Relaxed structures: Ag9In4 with Zn on 7 of 36 Ag sites

The cell and atoms relaxed within their starting symmetry. The learned potential PET-MAD chose the sites of any additives.

The crystal (Ag29In16Zn7), relaxed in r2SCAN:
{"group": "R3m", "cell": {"a": 14.046, "c": 16.945}, "sites": [["Ag", "3a", 0, 0, 0.1837], ["Ag", "3a", 0, 0, 0.6689], ["Ag", "9b", 0.0936, 0.5468, 0.0462], ["Ag", "9b", 0.0978, 0.5489, 0.553], ["Ag", "9b", 0.0993, 0.5496, 0.3695], ["Ag", "9b", 0.2145, 0.429, 0.2839], ["Ag", "9b", 0.2177, 0.4355, 0.7881], ["Ag", "9b", 0.22, 0.11, 0.4368], ["Ag", "9b", 0.2218, 0.4436, 0.6123], ["Ag", "18c", 0.0054, 0.3629, 0.1764], ["In", "3a", 0, 0, 0.362], ["In", "9b", 0.0795, 0.1591, 0.5389], ["In", "9b", 0.0997, 0.5499, 0.858], ["In", "9b", 0.1771, 0.0886, 0.783], ["In", "18c", 0.0142, 0.3693, 0.6792], ["Zn", "3a", 0, 0, 0.907], ["Zn", "9b", 0.0634, 0.1269, 0.0366], ["Zn", "9b", 0.2026, 0.1013, 0.2752]]}
